Relaxed structures: WV3Se8

One point defect at a time was put into a sheet of WV3Se8: V vacancy (site 3 of 3); Se vacancy (site 3 of 4); Se vacancy (site 4 of 4). The perfect cell has 36 atoms. Its lattice was held, and the atoms relaxed.

A sheet of WV3Se8, spin-polarized, relaxed in PBEsol:
36
Lattice="9.7974 0 0 0 11.3504 0 0 0 16.3054" pbc="T T F"
Se 0 1.844 6.506
Se 3.266 1.844 6.506
Se 6.532 1.844 6.506
Se 1.633 4.745 6.524
Se 4.899 4.745 6.524
Se 8.164 4.745 6.524
Se 0 7.527 6.578
Se 3.266 7.527 6.578
Se 6.532 7.527 6.578
Se 1.633 10.37 6.57
Se 4.899 10.37 6.57
Se 8.164 10.37 6.57
W 1.633 2.826 8.153
W 4.899 2.826 8.153
W 8.164 2.826 8.153
V 0 5.597 8.153
V 3.266 5.597 8.153
V 6.532 5.597 8.153
V 1.633 8.487 8.153
V 4.899 8.487 8.153
V 8.164 8.487 8.153
V 0 11.347 8.153
V 3.266 11.347 8.153
V 6.532 11.347 8.153
Se 0 7.527 9.728
Se 3.266 7.527 9.728
Se 6.532 7.527 9.728
Se 1.633 10.37 9.735
Se 4.899 10.37 9.735
Se 8.164 10.37 9.735
Se 0 1.844 9.799
Se 3.266 1.844 9.799
Se 6.532 1.844 9.799
Se 1.633 4.745 9.782
Se 4.899 4.745 9.782
Se 8.164 4.745 9.782

A neutral V vacancy (site 3 of 3) in a sheet of WV3Se8, 36-atom cell, spin-polarized, relaxed in PBEsol:
35
Lattice="9.7974 0 0 0 11.3504 0 0 0 16.3054" pbc="T T F"
Se 3.28 1.835 6.496
Se 6.517 1.835 6.496
Se 0 1.882 6.521
Se 4.899 4.719 6.481
Se 1.678 4.781 6.591
Se 8.12 4.781 6.591
Se 3.267 7.535 6.57
Se 6.53 7.535 6.57
Se 1.612 10.361 6.567
Se 4.899 10.377 6.569
Se 8.185 10.361 6.567
Se 0 7.447 6.65
W 1.67 2.832 8.153
W 4.899 2.828 8.153
W 8.127 2.832 8.153
V 3.313 5.62 8.153
V 6.485 5.62 8.153
V 1.644 8.466 8.153
V 4.899 8.5 8.153
V 8.154 8.466 8.153
V 0 11.348 8.153
V 3.256 11.338 8.153
V 6.542 11.338 8.153
Se 1.678 4.781 9.715
Se 8.12 4.781 9.715
Se 0 7.447 9.655
Se 3.267 7.535 9.736
Se 6.53 7.535 9.736
Se 1.612 10.361 9.739
Se 4.899 10.377 9.737
Se 8.185 10.361 9.739
Se 3.28 1.835 9.809
Se 6.517 1.835 9.809
Se 0 1.882 9.785
Se 4.899 4.719 9.825

A neutral Se vacancy (site 3 of 4) in a sheet of WV3Se8, 36-atom cell, spin-polarized, relaxed in PBEsol:
35
Lattice="9.7974 0 0 0 11.3504 0 0 0 16.3054" pbc="T T F"
Se 0.01 1.82 6.488
Se 3.256 1.82 6.488
Se 6.532 1.839 6.519
Se 4.93 4.76 6.482
Se 8.133 4.76 6.482
Se 3.292 7.547 6.548
Se 9.772 7.547 6.548
Se 1.633 4.763 6.592
Se 6.532 7.539 6.612
Se 1.633 10.362 6.594
Se 4.903 10.37 6.599
Se 8.161 10.37 6.599
W 1.633 2.804 8.101
W 4.866 2.843 8.135
W 8.197 2.843 8.135
V 3.335 5.617 8.078
V 9.728 5.617 8.078
V 1.633 8.44 8.147
V 6.532 0.001 8.179
V 6.532 5.593 8.174
V 4.893 8.489 8.189
V 8.17 8.489 8.189
V 0.001 11.347 8.177
V 3.265 11.347 8.177
Se 0.032 7.452 9.723
Se 3.234 7.452 9.723
Se 1.633 10.336 9.738
Se 0.032 1.894 9.793
Se 3.234 1.894 9.793
Se 6.532 1.88 9.782
Se 4.849 4.743 9.774
Se 8.214 4.743 9.774
Se 6.532 7.522 9.755
Se 4.893 10.376 9.766
Se 8.171 10.376 9.766

A neutral Se vacancy (site 4 of 4) in a sheet of WV3Se8, 36-atom cell, spin-polarized, relaxed in PBEsol:
35
Lattice="9.7974 0 0 0 11.3504 0 0 0 16.3054" pbc="T T F"
Se 0 1.811 6.511
Se 3.276 1.83 6.506
Se 6.521 1.83 6.506
Se 1.657 4.707 6.458
Se 8.141 4.707 6.458
Se 4.899 4.754 6.539
Se 3.31 7.521 6.485
Se 6.487 7.521 6.485
Se 1.654 10.416 6.471
Se 4.899 10.383 6.52
Se 8.144 10.416 6.471
Se 0 7.542 7.444
W 1.636 2.819 8.144
W 4.899 2.828 8.147
W 8.161 2.819 8.144
V 0 5.276 8.114
V 3.229 5.645 8.131
V 6.568 5.645 8.131
V 4.899 8.565 8.137
V 1.965 8.684 8.079
V 7.833 8.684 8.079
V 0 11.273 8.124
V 3.298 11.302 8.137
V 6.499 11.302 8.137
Se 4.899 4.769 9.74
Se 3.264 7.54 9.74
Se 6.533 7.54 9.74
Se 1.633 10.365 9.75
Se 4.899 10.378 9.748
Se 8.164 10.365 9.75
Se 0 1.795 9.763
Se 3.272 1.823 9.78
Se 6.526 1.823 9.78
Se 1.638 4.741 9.798
Se 8.16 4.741 9.798
